Relaxed crystal structures

Ca2CuO2Br2 (I4/mmm), relaxed in r2SCAN:
{"group": "I4/mmm", "cell": {"a": 3.852, "c": 17.914}, "sites": [["Ca", "4e", 0, 0, 0.4135], ["Cu", "2a", 0, 0, 0], ["O", "4c", 0, 0.5, 0], ["Br", "4e", 0, 0, 0.1664]]}

CuMg2O2Cl2 (I4/mmm), relaxed in r2SCAN:
{"group": "I4/mmm", "cell": {"a": 3.694, "c": 16.021}, "sites": [["Mg", "4e", 0, 0, 0.4146], ["Cu", "2a", 0, 0, 0], ["O", "4c", 0, 0.5, 0], ["Cl", "4e", 0, 0, 0.1676]]}

La2AgO4 (I4/mmm), relaxed in r2SCAN:
{"group": "I4/mmm", "cell": {"a": 4.059, "c": 12.993}, "sites": [["La", "4e", 0, 0, 0.3612], ["Ag", "2a", 0, 0, 0], ["O", "4c", 0, 0.5, 0], ["O", "4e", 0, 0, 0.1941]]}
